Relaxed structures from a DFT study of the aqueous oxidation of the Si-H bond of Si(SiH3)(SnH3)(OH)-H (a cluster model of SiGeSn) by peracetic acid; 3 further explicit waters

They can include metastable forms and fragments. Learned potentials proposed many of the starting structures.

The reactants' complex (2 C, 18 H, 7 O, 2 Si and 1 Sn atoms, singlet), relaxed in B3LYP-D4 in a continuum of water:
30
pbc="F F F"
O 1.038 0.539 -0.652
Si 0.584 2.06 -0.144
Si 0.852 2.193 2.185
Sn -1.854 2.584 -0.851
H 1.468 3.084 -0.776
O 1.589 -2.052 2.304
O 0.364 -1.355 2.054
C -0.304 -1.809 0.972
C -1.603 -1.084 0.806
O 0.118 -2.697 0.257
O 3.046 -0.855 0.502
O -0.111 -0.358 -2.862
O -1.03 -2.861 -2.271
H 0.629 0.172 -1.491
H -0.265 1.53 2.903
H 2.135 1.583 2.625
H 0.86 3.632 2.566
H -2.078 4.271 -1.104
H -3.003 2.088 0.325
H -2.26 1.792 -2.325
H 2.224 -1.595 1.654
H -1.689 -0.231 1.489
H -2.418 -1.798 1
H -1.684 -0.746 -0.237
H 2.347 -0.332 0.03
H 3.658 -0.195 0.861
H -0.466 -1.271 -2.705
H -0.896 0.202 -2.972
H -0.601 -3.567 -2.777
H -0.65 -2.924 -1.366

The products' complex (2 C, 18 H, 7 O, 2 Si and 1 Sn atoms, singlet), relaxed in B3LYP-D4 in a continuum of water:
30
pbc="F F F"
O 1.575 -0.623 -1.707
Si 0.425 0.565 -1.696
Si 1.175 2.199 -3.212
Sn -1.928 -0.373 -2.273
H -0.869 0.807 0.894
O 0.27 1.198 -0.164
O -1.634 0.715 1.549
C -2.003 -0.536 1.747
C -3.2 -0.676 2.64
O -1.426 -1.495 1.236
O 3.037 -0.813 1.866
O 2.45 1.748 1.191
O 1.1 -2.173 0.46
H 1.468 -1.308 -0.997
H 2.486 2.765 -2.792
H 0.184 3.306 -3.285
H 1.326 1.617 -4.573
H -3.175 0.278 -1.285
H -1.983 -2.085 -2.112
H -2.352 -0.02 -3.904
H 1.11 1.463 0.329
H -3.027 -0.132 3.581
H -4.069 -0.21 2.147
H -3.41 -1.732 2.843
H 2.941 -0.992 2.814
H 2.336 -1.353 1.428
H 3.171 2.08 0.635
H 2.727 0.834 1.465
H 0.188 -1.911 0.736
H 1.104 -3.142 0.44

An intermediate (2 C, 18 H, 7 O, 2 Si and 1 Sn atoms, singlet), relaxed in B3LYP-D4 in a continuum of water:
30
pbc="F F F"
O 1.448 -0.873 -0.446
Si 0.169 -0.452 -1.486
Si -1.764 -1.766 -1.719
Sn 1.308 -2.034 -3.609
H 0.421 0.733 -2.341
O -0.686 0.443 -0.176
O 0.167 1.47 0.431
C -0.515 2.485 0.985
C -1.99 2.571 0.782
O 0.163 3.269 1.637
O 1.487 -0.659 2.134
O 2.269 1.714 2.735
O -1.07 -0.719 2.321
H 2.147 -1.428 -0.821
H -2.134 -1.775 -3.16
H -2.966 -1.356 -0.937
H -1.422 -3.159 -1.322
H 3.061 -2.094 -3.772
H 0.904 -1.417 -5.206
H 0.957 -3.736 -3.877
H -1.451 -1.611 2.336
H -2.358 3.505 1.22
H -2.474 1.71 1.268
H -2.23 2.518 -0.29
H 1.543 -0.735 1.119
H 0.482 -0.722 2.328
H 1.796 0.289 2.392
H 2.307 1.871 3.692
H 1.611 2.357 2.387
H -1.18 -0.4 1.397
